Relaxed point defects in ZrInNiLi (F-43m)

Each is one defect in a periodic cell, named by the atoms that it adds and removes. Nearby atoms may have rearranged, and its site needn't be the most stable one. Unless it was free, the lattice is the bulk crystal's, which may come from another functional.

One Zr vacancy (In13Li13Ni13Zr12, charge -2), relaxed in r2SCAN:
51
Lattice="9.4712 -3.1571 0 0 -9.4712 -3.1571 -3.1571 0 -9.4712" pbc="T T T"
Li 5.328 -11.645 -11.631
Li 1.592 -7.88 -11.033
Ni 4.718 -7.887 -11.048
Ni -1.53 -7.839 -11.018
Zr -0.055 -9.498 -9.537
In 3.17 -9.494 -9.469
Zr 6.278 -9.543 -9.52
In 6.324 -6.395 -9.47
In 0.007 -6.3 -9.465
Zr 3.201 -6.277 -9.51
In 3.077 -3.143 -9.502
Zr -0.069 -3.096 -9.421
Li -2.159 -0.98 -8.478
Li -1.58 -7.868 -7.888
Ni 1.592 -7.878 -7.936
Li 4.72 -7.911 -7.88
Ni -1.573 -4.779 -7.876
Li 1.568 -4.737 -7.901
Ni 1.582 -1.585 -7.878
Ni 4.733 -11.039 -7.85
Ni 4.685 -4.787 -7.848
In 0.011 -9.459 -6.41
Zr 6.34 -6.256 -6.352
In 6.307 -9.459 -6.336
Zr 3.102 -9.419 -6.276
Zr 0.062 -6.347 -6.281
In 3.145 -6.33 -6.296
In -0.01 -3.155 -6.322
Zr 3.209 -3.135 -6.349
In 6.305 -3.162 -6.237
Li 4.725 -11.049 -4.791
Ni 7.882 -11.032 -4.775
Li 7.878 -7.885 -4.766
Li 1.589 -1.6 -4.765
Ni 4.79 -7.891 -4.747
Li 4.716 -4.76 -4.718
Ni 1.593 -4.694 -4.745
Ni 7.891 -4.74 -4.732
Li 1.024 -8.457 -4.141
In 3.256 -9.478 -3.176
Zr 3.112 -6.359 -3.197
In -0.004 -6.23 -3.176
In 3.164 -3.164 -3.171
Zr 6.392 -9.523 -3.104
In 6.314 -6.321 -3.149
Zr 6.364 -3.221 -3.106
Zr -0.05 -3.094 -3.118
Li 1.6 -4.75 -1.579
Ni 4.694 -4.734 -1.589
Ni 1.606 -1.599 -1.619
Li 8.459 -4.204 -1.001

One In vacancy (In12Li13Ni13Zr13, charge +1, atomic moments summing to 1.2 μB), relaxed in r2SCAN:
51
Lattice="9.4712 -3.1571 0 0 -9.4712 -3.1571 -3.1571 0 -9.4712" pbc="T T T"
Zr -3.101 -9.402 -12.587
Li 4.723 -11.037 -11.005
Ni -1.524 -7.855 -10.996
Ni 4.755 -7.851 -10.996
Li 1.586 -7.842 -10.987
In 3.173 -9.436 -9.457
In 6.353 -6.277 -9.471
Zr 0.04 -9.51 -9.432
Zr 6.292 -9.446 -9.441
Li 0.052 -6.257 -9.432
Zr 3.109 -6.197 -9.37
Zr 0.105 -3.199 -9.384
In 3.191 -3.132 -9.449
Ni 4.741 -11.032 -7.879
Ni 1.592 -7.887 -7.866
Li -1.487 -7.837 -7.886
Li 4.745 -7.833 -7.907
Ni -1.567 -4.711 -7.879
Ni 4.794 -4.711 -7.885
Li -1.535 -1.583 -7.905
Ni 1.597 -1.549 -7.873
Zr 3.108 -3.21 -6.37
In 6.352 -9.466 -6.289
In 0.024 -9.446 -6.278
Zr 3.192 -9.42 -6.287
In 3.186 -6.277 -6.292
Zr 6.359 -6.296 -6.289
Zr 0.11 -6.208 -6.347
In 0.042 -3.154 -6.29
In 6.349 -3.121 -6.271
Li 4.753 -11.044 -4.71
Ni 7.946 -11.001 -4.708
Li 7.931 -7.891 -4.724
Li 1.586 -7.844 -4.737
Ni 4.766 -7.848 -4.72
Ni 1.615 -4.721 -4.695
Li 4.758 -4.681 -4.735
Ni 7.927 -4.714 -4.715
Li 1.651 -1.59 -4.708
Zr 3.198 -6.274 -3.161
In 3.207 -9.442 -3.133
Zr 6.338 -9.436 -3.13
In 0.02 -6.267 -3.118
In 6.349 -6.29 -3.114
Zr 0.031 -3.134 -3.13
In 3.178 -3.123 -3.123
Zr 6.36 -3.13 -3.134
Ni 4.76 -4.71 -1.575
Li 1.633 -4.719 -1.528
Li 7.926 -4.727 -1.528
Ni 1.632 -1.537 -1.537

One In vacancy (In12Li13Ni13Zr13, charge -1, atomic moments summing to 1.1 μB), relaxed in r2SCAN:
51
Lattice="9.4712 -3.1571 0 0 -9.4712 -3.1571 -3.1571 0 -9.4712" pbc="T T T"
Zr -3.116 -9.425 -12.6
Li 4.747 -11.03 -11
Ni -1.541 -7.859 -11.016
Ni 4.76 -7.85 -11.01
Li 1.59 -7.833 -10.984
In 3.188 -9.435 -9.458
In 6.354 -6.286 -9.452
Zr 0.035 -9.463 -9.449
Zr 6.348 -9.433 -9.431
Li 0.027 -6.28 -9.444
Zr 3.106 -6.193 -9.383
Zr 0.111 -3.284 -9.354
In 3.197 -3.125 -9.447
Ni 4.74 -11.035 -7.875
Ni 1.616 -7.885 -7.867
Li -1.494 -7.815 -7.893
Li 4.751 -7.836 -7.908
Ni -1.557 -4.725 -7.873
Ni 4.782 -4.698 -7.873
Li -1.529 -1.592 -7.907
Ni 1.604 -1.547 -7.864
Zr 0.107 -6.191 -6.4
Zr 3.109 -3.202 -6.365
In 6.344 -9.454 -6.286
In 0.026 -9.435 -6.284
Zr 3.19 -9.432 -6.279
In 3.192 -6.28 -6.288
Zr 6.346 -6.283 -6.284
In 0.028 -3.131 -6.276
In 6.349 -3.122 -6.281
Li 4.74 -11.061 -4.683
Ni 7.934 -11.004 -4.715
Ni 4.761 -7.85 -4.708
Li 7.934 -7.891 -4.735
Li 1.581 -7.836 -4.737
Ni 1.618 -4.709 -4.698
Li 4.751 -4.687 -4.72
Ni 7.93 -4.703 -4.709
Li 1.638 -1.571 -4.72
In 3.193 -9.456 -3.128
Zr 6.335 -9.434 -3.128
In 0.023 -6.276 -3.132
Zr 3.192 -6.285 -3.13
In 6.35 -6.289 -3.118
Zr 0.037 -3.135 -3.125
In 3.179 -3.123 -3.121
Zr 6.359 -3.118 -3.139
Ni 4.772 -4.713 -1.574
Li 1.645 -4.734 -1.524
Li 7.919 -4.734 -1.539
Ni 1.622 -1.545 -1.546

One In vacancy (In12Li13Ni13Zr13, charge +2, atomic moments summing to 0.6 μB), relaxed in r2SCAN:
51
Lattice="9.4712 -3.1571 0 0 -9.4712 -3.1571 -3.1571 0 -9.4712" pbc="T T T"
Zr -3.098 -9.398 -12.59
Li 4.723 -11.042 -11.004
Ni -1.521 -7.857 -10.989
Li 1.591 -7.843 -10.983
Ni 4.754 -7.849 -10.993
In 3.17 -9.431 -9.468
Li 0.034 -6.251 -9.451
In 6.363 -6.278 -9.473
Zr 0.031 -9.521 -9.441
Zr 6.293 -9.447 -9.445
Zr 3.148 -6.188 -9.375
Zr 0.113 -3.216 -9.363
In 3.193 -3.139 -9.447
Ni 4.727 -11.034 -7.88
Ni 1.606 -7.89 -7.874
Li -1.491 -7.833 -7.886
Li 4.761 -7.837 -7.899
Ni -1.559 -4.719 -7.874
Ni 4.801 -4.712 -7.889
Li -1.54 -1.584 -7.906
Ni 1.59 -1.554 -7.875
Zr 3.098 -3.209 -6.373
In 6.349 -9.47 -6.284
In 0.022 -9.436 -6.285
Zr 3.196 -9.414 -6.276
In 3.19 -6.277 -6.29
Zr 6.358 -6.293 -6.278
Zr 0.121 -6.19 -6.348
In 0.035 -3.147 -6.274
In 6.35 -3.121 -6.274
Li 4.759 -11.055 -4.697
Ni 7.943 -11.002 -4.713
Li 7.928 -7.89 -4.721
Li 1.578 -7.836 -4.742
Ni 4.764 -7.844 -4.717
Ni 1.612 -4.731 -4.692
Li 4.747 -4.683 -4.732
Ni 7.924 -4.708 -4.713
Li 1.648 -1.582 -4.703
Zr 3.19 -6.285 -3.162
In 3.204 -9.446 -3.136
Zr 6.337 -9.437 -3.132
In 0.018 -6.272 -3.117
In 6.348 -6.288 -3.113
Zr 0.024 -3.134 -3.131
In 3.168 -3.117 -3.124
Zr 6.356 -3.135 -3.137
Ni 4.769 -4.712 -1.582
Li 1.63 -4.711 -1.536
Li 7.936 -4.722 -1.537
Ni 1.632 -1.539 -1.539

One interstitial Zr atom (In13Li13Ni13Zr14, charge +2, atomic moments summing to 1.7 μB), loosely relaxed in r2SCAN:
53
Lattice="9.4712 -3.1571 0 0 -9.4712 -3.1571 -3.1571 0 -9.4712" pbc="T T T"
Li 4.805 -10.946 -11.094
Ni -1.598 -7.858 -11.053
Li 1.457 -7.962 -11.007
Ni 4.855 -8.01 -10.928
In 3.109 -3.149 -9.589
Zr -0.021 -9.467 -9.463
In 3.126 -9.406 -9.47
In -0.023 -6.299 -9.481
In 6.271 -6.282 -9.503
Zr 6.313 -9.493 -9.427
Zr 3.113 -6.266 -9.371
Zr -0.043 -3.139 -9.398
Li 4.724 -7.936 -7.966
Li -1.58 -1.501 -7.973
Ni 1.425 -1.443 -8.004
Ni 4.636 -11.018 -7.886
Li -1.553 -7.882 -7.89
Ni 1.522 -7.866 -7.89
Li 1.468 -4.803 -7.88
Ni -1.616 -4.732 -7.902
Ni 4.652 -4.669 -7.892
Zr 2.911 -2.895 -6.729
Zr 6.305 -6.33 -6.513
In 3.075 -6.408 -6.358
In 6.372 -3.115 -6.372
In -0.019 -9.46 -6.329
In 6.262 -9.46 -6.326
Zr 3.126 -9.429 -6.329
Zr -0.08 -6.284 -6.295
In -0.092 -3.138 -6.317
Zr 4.099 -4.181 -4.979
Ni 7.864 -11.015 -4.751
Li 7.758 -7.823 -4.768
Ni 1.506 -4.656 -4.769
Li 4.695 -10.996 -4.723
Li 1.507 -7.882 -4.737
Ni 4.775 -7.817 -4.736
Ni 7.907 -4.735 -4.738
Li 1.612 -1.636 -4.719
Li 5.738 -5.462 -4.347
Zr 9.405 -12.58 -3.165
Zr 6.282 -9.504 -3.175
In 3.089 -9.397 -3.215
In -0.015 -6.273 -3.187
Zr -0.052 -3.152 -3.182
Zr 6.304 -3.112 -3.17
Zr 3.171 -6.298 -3.145
In 2.982 -3.018 -2.85
In 6.434 -6.605 -2.732
Ni 4.733 -4.729 -1.643
Li 7.88 -4.694 -1.609
Li 1.493 -4.776 -1.534
Ni 1.465 -1.489 -1.519

One interstitial Zr atom (In13Li13Ni13Zr14, charge +4), loosely relaxed in r2SCAN:
53
Lattice="9.4712 -3.1571 0 0 -9.4712 -3.1571 -3.1571 0 -9.4712" pbc="T T T"
Li 4.623 -10.986 -11.063
Ni 4.686 -7.874 -11.083
Ni -1.599 -7.854 -11.019
Li 1.452 -7.908 -10.967
In 6.211 -6.236 -9.586
In 3.084 -9.415 -9.477
In -0.072 -6.238 -9.48
Zr -0.08 -3.067 -9.467
In 3.05 -3.062 -9.464
Zr -0.078 -9.434 -9.441
Zr 6.231 -9.394 -9.447
Zr 3.061 -6.226 -9.381
Li 4.615 -7.917 -7.952
Ni -1.667 -4.647 -7.953
Li -1.577 -1.457 -7.977
Ni 4.661 -10.998 -7.886
Ni 1.497 -7.858 -7.908
Li -1.663 -7.823 -7.933
Li 1.453 -4.606 -7.908
Ni 4.613 -4.614 -7.911
Ni 1.47 -1.496 -7.877
Zr 6.187 -6.191 -6.69
Zr -0.027 -6.323 -6.436
In 3.016 -6.284 -6.351
In 6.275 -3.003 -6.394
In -0.088 -9.424 -6.33
Zr 3.09 -9.406 -6.321
In 6.25 -9.343 -6.291
In -0.137 -3.104 -6.282
Zr 3.015 -3.05 -6.342
Li 1.471 -7.848 -4.758
Li 7.045 -7.058 -4.769
Li 4.629 -10.964 -4.728
Ni 7.843 -10.971 -4.734
Li 8.333 -8.353 -4.675
Ni 4.649 -7.714 -4.735
Ni 1.515 -4.703 -4.737
Zr 4.803 -4.744 -4.708
Ni 7.676 -4.661 -4.719
Li 1.492 -1.493 -4.739
Zr 9.39 -12.579 -3.183
In 3.092 -9.388 -3.181
Zr -0.087 -3.077 -3.175
Zr 6.215 -9.413 -3.145
Zr 3.007 -6.302 -3.092
In 3.018 -3.047 -3.127
Zr 6.285 -2.949 -3.08
In 0.002 -6.354 -3.026
In 6.194 -6.269 -2.794
Li 1.501 -4.654 -1.561
Ni 4.614 -4.599 -1.583
Li 7.798 -4.611 -1.566
Ni 1.496 -1.486 -1.596

One interstitial Zr atom (In13Li13Ni13Zr14, charge +3, atomic moments summing to 0.8 μB), loosely relaxed in r2SCAN:
53
Lattice="9.4712 -3.1571 0 0 -9.4712 -3.1571 -3.1571 0 -9.4712" pbc="T T T"
Li 4.624 -10.987 -11.059
Ni 4.683 -7.87 -11.082
Ni -1.603 -7.852 -11.02
Li 1.454 -7.903 -10.967
In 6.22 -6.245 -9.583
In 3.084 -9.418 -9.476
In -0.069 -6.245 -9.48
Zr -0.091 -3.065 -9.477
In 3.051 -3.059 -9.47
Zr -0.08 -9.436 -9.441
Zr 6.235 -9.395 -9.448
Zr 3.07 -6.232 -9.383
Ni -1.644 -4.683 -7.975
Li -1.572 -1.443 -7.981
Ni 4.66 -10.998 -7.883
Ni 1.497 -7.862 -7.91
Li 4.617 -7.92 -7.948
Li -1.666 -7.822 -7.922
Li 1.45 -4.614 -7.925
Ni 4.603 -4.609 -7.916
Ni 1.473 -1.492 -7.881
Zr 6.19 -6.179 -6.701
Zr -0.027 -6.317 -6.432
In 3.005 -6.299 -6.365
Zr 3.007 -3.052 -6.352
In 6.278 -3.012 -6.381
In -0.083 -9.417 -6.319
Zr 3.084 -9.414 -6.315
In 6.247 -9.338 -6.29
In -0.14 -3.106 -6.295
Li 1.476 -7.844 -4.754
Li 7.04 -7.038 -4.778
Li 4.636 -10.97 -4.732
Ni 7.839 -10.962 -4.733
Li 8.321 -8.339 -4.673
Ni 4.637 -7.724 -4.723
Zr 4.777 -4.77 -4.721
Ni 1.512 -4.702 -4.733
Ni 7.723 -4.641 -4.7
Li 1.489 -1.499 -4.743
Zr 9.386 -12.572 -3.177
In 3.091 -9.385 -3.182
Zr 6.212 -9.406 -3.151
Zr -0.08 -3.07 -3.174
Zr 3.011 -6.291 -3.083
In 3.022 -3.045 -3.12
Zr 6.285 -2.976 -3.084
In -0.001 -6.353 -3.033
In 6.192 -6.25 -2.799
Li 1.496 -4.653 -1.563
Ni 4.615 -4.604 -1.553
Li 7.808 -4.618 -1.556
Ni 1.49 -1.48 -1.592

One interstitial Zr atom (In13Li13Ni13Zr14, charge +1, atomic moments summing to 2.5 μB), relaxed in r2SCAN:
53
Lattice="9.4712 -3.1571 0 0 -9.4712 -3.1571 -3.1571 0 -9.4712" pbc="T T T"
Ni 1.404 -10.803 -11.198
Li 1.533 -7.88 -11.104
Ni -1.58 -7.845 -11.098
Li 4.71 -11.196 -10.869
Ni 4.806 -7.954 -10.936
In 3.168 -3.172 -9.691
In 3.144 -9.48 -9.466
In -0.071 -6.38 -9.529
Zr 0.08 -9.469 -9.441
Zr 6.304 -9.468 -9.411
Zr 3.173 -6.302 -9.439
In 6.301 -6.288 -9.443
Zr -0.017 -3.147 -9.397
Li 1.358 -5.072 -8.102
Li -1.558 -1.522 -7.985
Ni 1.565 -7.853 -7.882
Li 4.728 -7.914 -7.91
Ni -1.593 -4.734 -7.894
Ni 4.719 -4.64 -7.928
Ni 4.778 -10.874 -7.784
Li -1.534 -7.844 -7.823
Zr 2.459 -3.166 -6.975
In 6.604 -3.117 -6.363
In 0.018 -9.486 -6.338
Zr 3.147 -9.428 -6.31
In 6.309 -9.397 -6.268
Zr -0.028 -6.268 -6.276
In 3.117 -6.334 -6.315
Zr 6.244 -6.263 -6.33
In -0.252 -3.131 -6.25
Zr 4.085 -3.711 -5.39
Ni 7.912 -11.006 -4.776
Li 1.498 -7.884 -4.751
Li 4.71 -10.961 -4.707
Li 7.833 -7.902 -4.712
Ni 4.754 -7.826 -4.683
Ni 1.524 -4.646 -4.717
Li 1.75 -1.737 -4.733
Ni 7.821 -4.762 -4.634
Li 5.142 -5.303 -4.174
Zr 9.422 -12.593 -3.167
In 3.077 -9.371 -3.229
Zr 6.299 -3.11 -3.2
Zr 6.316 -9.506 -3.129
In -0.042 -6.314 -3.118
Zr 3.061 -6.275 -3.148
Zr 0.034 -3.162 -3.144
In 6.504 -6.504 -2.947
In 3.112 -3.118 -2.86
Ni 4.735 -4.821 -1.568
Li 7.935 -4.724 -1.637
Li 1.497 -4.75 -1.485
Ni 1.52 -1.536 -1.521

One interstitial Ni atom (In13Li13Ni14Zr13, charge +2), loosely relaxed in r2SCAN:
53
Lattice="9.4712 -3.1571 0 0 -9.4712 -3.1571 -3.1571 0 -9.4712" pbc="T T T"
Li 4.736 -11.014 -11.089
Ni -1.588 -7.877 -11.058
Li 1.613 -7.934 -10.993
Ni 4.743 -7.884 -11.043
Zr 0.009 -9.469 -9.459
In 3.164 -9.464 -9.46
Zr 6.323 -9.454 -9.491
In -0.012 -6.31 -9.519
Zr 3.156 -6.29 -9.491
In 6.322 -6.315 -9.512
In 3.136 -3.16 -9.507
Zr -0.024 -3.145 -9.369
Li 4.741 -7.864 -7.959
Ni 4.698 -11.067 -7.909
Li -1.629 -7.93 -7.948
Ni 1.579 -7.858 -7.919
Li 1.541 -4.792 -7.886
Ni -1.59 -4.741 -7.919
Ni 4.747 -4.741 -7.943
Ni 1.584 -1.553 -7.888
Li -1.627 -1.515 -7.919
Zr -0.109 -6.377 -6.391
Zr 6.374 -6.39 -6.41
Zr 3.236 -3.145 -6.44
In 6.325 -3.131 -6.358
In -0.017 -9.481 -6.343
In 6.285 -9.494 -6.344
Zr 3.145 -9.305 -6.295
In 3.177 -6.272 -6.315
In -0.021 -3.107 -6.332
Ni 1.197 -4.878 -4.865
Li 5.111 -4.918 -4.907
Ni 4.788 -7.897 -4.757
Li 7.91 -7.924 -4.785
Ni 7.875 -4.741 -4.762
Ni 7.837 -11.055 -4.748
Li 1.475 -7.863 -4.743
Li 1.692 -1.622 -4.727
Li 4.87 -10.904 -4.594
Ni 3.18 -4.323 -4.321
Zr 9.42 -12.608 -3.165
Zr 3.25 -6.448 -3.177
In -0.06 -6.329 -3.151
Zr -0.024 -3.152 -3.171
Zr 6.28 -3.145 -3.18
In 3.135 -9.459 -3.141
Zr 6.333 -9.426 -3.135
In 6.359 -6.334 -3.141
In 3.205 -2.676 -2.746
Li 1.678 -4.742 -1.682
Ni 4.689 -4.706 -1.657
Li 7.895 -4.717 -1.601
Ni 1.457 -1.447 -1.482

One interstitial Ni atom (In13Li13Ni14Zr13, charge +4), loosely relaxed in r2SCAN:
53
Lattice="9.4712 -3.1571 0 0 -9.4712 -3.1571 -3.1571 0 -9.4712" pbc="T T T"
Li 4.778 -10.984 -11.114
Ni -1.583 -7.861 -11.062
Li 1.616 -7.922 -10.993
Ni 4.748 -7.876 -11.042
In 3.172 -9.459 -9.462
Zr 6.317 -9.463 -9.468
In -0.013 -6.32 -9.503
Zr 3.151 -6.287 -9.494
In 6.32 -6.317 -9.513
In 3.132 -3.149 -9.527
Zr 0.025 -9.465 -9.444
Zr -0.04 -3.142 -9.352
Li 4.719 -7.87 -7.953
Ni 4.662 -11.12 -7.884
Li -1.631 -7.937 -7.939
Ni 1.601 -7.862 -7.913
Ni -1.6 -4.751 -7.919
Li 1.526 -4.787 -7.879
Ni 4.777 -4.733 -7.947
Ni 1.584 -1.559 -7.893
Li -1.633 -1.502 -7.923
Zr 3.29 -3.106 -6.525
Zr -0.108 -6.399 -6.395
Zr 6.365 -6.385 -6.42
In 6.349 -3.127 -6.357
In -0.004 -9.485 -6.344
In 6.27 -9.502 -6.329
Zr 3.125 -9.335 -6.28
In 3.179 -6.268 -6.328
In -0.03 -3.089 -6.334
Ni 1.096 -4.903 -4.882
Li 5.092 -4.883 -4.892
Ni 4.782 -7.888 -4.761
Li 7.902 -7.9 -4.775
Li 1.731 -1.644 -4.756
Ni 7.845 -11.066 -4.744
Li 1.496 -7.856 -4.725
Ni 7.878 -4.748 -4.736
Li 4.838 -10.891 -4.582
Ni 3.073 -4.279 -4.472
Zr 9.434 -12.612 -3.173
Zr 3.274 -6.409 -3.178
Zr -0.009 -3.14 -3.156
Zr 6.29 -3.147 -3.174
In 3.139 -9.438 -3.13
Zr 6.334 -9.423 -3.13
In -0.054 -6.326 -3.126
In 6.365 -6.329 -3.143
In 3.238 -2.768 -2.737
Li 1.656 -4.778 -1.631
Ni 4.702 -4.728 -1.611
Li 7.895 -4.717 -1.6
Ni 1.507 -1.46 -1.495

One interstitial Ni atom (In13Li13Ni14Zr13, charge +3, atomic moments summing to 0.7 μB), loosely relaxed in r2SCAN:
53
Lattice="9.4712 -3.1571 0 0 -9.4712 -3.1571 -3.1571 0 -9.4712" pbc="T T T"
Li 4.742 -11.005 -11.092
Ni -1.584 -7.875 -11.059
Li 1.622 -7.941 -10.983
Ni 4.744 -7.88 -11.043
Zr 0.008 -9.468 -9.454
In 3.167 -9.463 -9.461
Zr 6.324 -9.455 -9.483
In -0.011 -6.313 -9.511
Zr 3.151 -6.283 -9.495
In 6.322 -6.315 -9.515
In 3.13 -3.152 -9.511
Zr -0.033 -3.148 -9.367
Li 4.731 -7.868 -7.962
Ni 4.685 -11.08 -7.9
Li -1.632 -7.927 -7.941
Ni 1.589 -7.854 -7.916
Li 1.536 -4.783 -7.886
Ni -1.593 -4.744 -7.919
Ni 4.749 -4.738 -7.942
Ni 1.589 -1.557 -7.888
Li -1.63 -1.512 -7.922
Zr 3.257 -3.139 -6.457
Zr -0.105 -6.373 -6.388
Zr 6.371 -6.391 -6.422
In 6.33 -3.129 -6.358
In -0.015 -9.475 -6.344
In 6.279 -9.496 -6.341
Zr 3.134 -9.305 -6.292
In 3.178 -6.271 -6.319
In -0.027 -3.098 -6.336
Ni 1.168 -4.875 -4.866
Li 5.123 -4.914 -4.902
Ni 4.788 -7.895 -4.758
Li 7.905 -7.91 -4.779
Ni 7.875 -4.743 -4.753
Ni 7.841 -11.057 -4.747
Li 1.481 -7.865 -4.732
Li 1.692 -1.612 -4.746
Li 4.86 -10.902 -4.593
Ni 3.168 -4.35 -4.346
Zr 9.424 -12.61 -3.169
Zr 3.274 -6.464 -3.161
Zr -0.025 -3.143 -3.166
Zr 6.278 -3.146 -3.18
In 3.138 -9.463 -3.136
Zr 6.332 -9.424 -3.134
In -0.058 -6.327 -3.141
In 6.362 -6.333 -3.139
In 3.21 -2.697 -2.76
Li 1.677 -4.759 -1.676
Ni 4.677 -4.706 -1.656
Li 7.893 -4.709 -1.603
Ni 1.476 -1.451 -1.491

One interstitial Ni atom (In13Li13Ni14Zr13, charge +1, atomic moments summing to 0.8 μB), loosely relaxed in r2SCAN:
53
Lattice="9.4712 -3.1571 0 0 -9.4712 -3.1571 -3.1571 0 -9.4712" pbc="T T T"
Li 4.736 -11.016 -11.087
Ni -1.593 -7.885 -11.047
Li 1.607 -7.931 -11.002
Ni 4.736 -7.882 -11.044
Zr 0.007 -9.469 -9.466
In 3.163 -9.465 -9.456
Zr 6.32 -9.461 -9.493
In -0.013 -6.311 -9.51
Zr 3.15 -6.289 -9.486
In 6.32 -6.314 -9.519
In 3.132 -3.164 -9.505
Zr -0.016 -3.141 -9.364
Li 4.738 -7.869 -7.965
Ni 4.694 -11.068 -7.907
Li -1.625 -7.935 -7.939
Ni 1.576 -7.855 -7.915
Li 1.537 -4.789 -7.885
Ni -1.593 -4.745 -7.926
Ni 4.753 -4.744 -7.944
Li -1.627 -1.52 -7.922
Ni 1.584 -1.536 -7.9
Zr 3.21 -3.141 -6.453
Zr -0.095 -6.357 -6.38
Zr 6.378 -6.395 -6.417
In 6.321 -3.135 -6.353
In -0.022 -9.479 -6.343
In 6.286 -9.495 -6.349
Zr 3.146 -9.304 -6.303
In 3.181 -6.27 -6.312
In -0.016 -3.115 -6.333
Ni 1.226 -4.853 -4.858
Li 5.132 -4.929 -4.92
Ni 7.837 -11.055 -4.752
Ni 4.787 -7.9 -4.753
Li 7.908 -7.93 -4.78
Ni 7.871 -4.739 -4.761
Li 1.478 -7.868 -4.745
Li 1.678 -1.626 -4.729
Li 4.87 -10.896 -4.597
Ni 3.233 -4.307 -4.318
Zr 9.421 -12.602 -3.163
Zr 3.226 -6.441 -3.17
Zr -0.029 -3.161 -3.188
Zr 6.264 -3.158 -3.18
In 3.134 -9.46 -3.142
Zr 6.336 -9.428 -3.132
In -0.04 -6.329 -3.148
In 6.351 -6.334 -3.144
In 3.201 -2.68 -2.731
Li 1.673 -4.733 -1.682
Ni 4.691 -4.716 -1.64
Li 7.892 -4.721 -1.605
Ni 1.453 -1.441 -1.482

One interstitial In atom (In14Li13Ni13Zr13, charge +3), loosely relaxed in r2SCAN:
53
Lattice="9.4712 -3.1571 0 0 -9.4712 -3.1571 -3.1571 0 -9.4712" pbc="T T T"
Zr 6.194 -12.561 -12.594
Li 4.729 -10.971 -11.1
Li 1.597 -7.972 -11.005
Ni -1.611 -7.919 -11.033
Ni 4.733 -7.887 -11.048
In 3.12 -3.18 -9.558
Zr -0.002 -9.495 -9.473
In 3.154 -9.468 -9.464
Zr 6.317 -9.477 -9.505
In -0.014 -6.337 -9.524
Zr 3.133 -6.297 -9.505
In 6.305 -6.331 -9.521
Zr 0.003 -3.208 -9.261
Li -1.602 -7.919 -7.96
Li 4.738 -7.864 -8.021
Ni 4.717 -4.768 -7.95
Ni 4.618 -11.075 -7.856
Ni 1.559 -7.853 -7.944
Li 1.548 -4.868 -7.884
Ni -1.569 -4.795 -7.929
Li -1.664 -1.514 -7.92
Ni 1.575 -1.525 -7.924
Zr 3.114 -3.105 -6.606
Zr 6.432 -6.486 -6.49
In -0.043 -9.464 -6.374
In 6.291 -9.515 -6.373
Zr 3.151 -9.209 -6.355
Zr -0.06 -6.348 -6.362
In 3.17 -6.271 -6.33
In 0.017 -3.144 -6.288
In 6.269 -3.145 -6.333
Li 5.284 -5.149 -5.084
Ni 7.84 -11.017 -4.751
Li 1.421 -7.923 -4.759
Ni 4.79 -7.901 -4.763
Li 7.893 -7.94 -4.765
Ni 1.391 -4.814 -4.825
Ni 7.877 -4.764 -4.773
Li 1.698 -1.633 -4.714
Li 4.987 -10.873 -4.607
In 3.618 -4.081 -4.12
In 3.123 -9.531 -3.174
In -0.008 -6.3 -3.161
Zr -0.061 -3.154 -3.183
Zr 6.317 -3.154 -3.183
Zr 6.347 -9.406 -3.128
Zr 3.128 -6.591 -3.148
In 6.321 -6.331 -3.13
In 3.066 -2.41 -2.434
Li 1.687 -4.725 -1.686
Ni 4.623 -4.683 -1.654
Li 7.913 -4.728 -1.592
Ni 1.236 -1.352 -1.414

Li in place of one Zr atom (In13Li14Ni13Zr12, charge +1), relaxed in r2SCAN:
52
Lattice="9.4712 -3.1571 0 0 -9.4712 -3.1571 -3.1571 0 -9.4712" pbc="T T T"
Li 4.863 -11.181 -11.179
Li 1.555 -7.896 -11.054
Ni 4.736 -7.898 -11.041
Ni -1.542 -7.849 -11.019
Zr -0.01 -9.481 -9.486
In 3.168 -9.491 -9.47
Zr 6.299 -9.475 -9.488
In -0.005 -6.294 -9.463
Zr 3.151 -6.327 -9.476
In 6.322 -6.326 -9.482
In 3.142 -3.12 -9.5
Li 6.258 -3.182 -9.437
Zr -0.022 -3.147 -9.449
Li -1.755 -1.412 -8.066
Ni 4.729 -11.046 -7.874
Li -1.586 -7.883 -7.886
Ni 1.573 -7.896 -7.899
Li 4.727 -7.876 -7.892
Ni -1.595 -4.747 -7.881
Li 1.588 -4.727 -7.908
Ni 1.582 -1.581 -7.878
Ni 4.676 -4.804 -7.848
In -0.019 -9.45 -6.359
In 6.303 -9.455 -6.333
Zr 3.14 -9.445 -6.318
Zr 0.021 -6.307 -6.303
In 3.122 -6.338 -6.281
Zr 6.313 -6.308 -6.304
Zr 3.141 -3.154 -6.321
In 6.304 -3.159 -6.326
In -0.033 -3.14 -6.329
Li 4.732 -11.04 -4.763
Ni 7.872 -11.031 -4.763
Ni 4.744 -7.899 -4.729
Li 7.887 -7.903 -4.743
Li 4.718 -4.752 -4.747
Ni 1.571 -4.706 -4.727
Ni 7.883 -4.724 -4.725
Li 1.562 -1.58 -4.74
Li 1.406 -8.075 -4.552
In 3.176 -9.501 -3.173
In -0.022 -6.286 -3.17
Zr 3.139 -6.302 -3.151
Zr -0.036 -3.152 -3.164
In 3.159 -3.162 -3.176
Zr 6.31 -3.186 -3.155
Zr 6.329 -9.465 -3.131
In 6.313 -6.317 -3.135
Li 1.565 -4.732 -1.585
Ni 4.718 -4.724 -1.574
Ni 1.592 -1.602 -1.604
Li 8.003 -4.631 -1.46
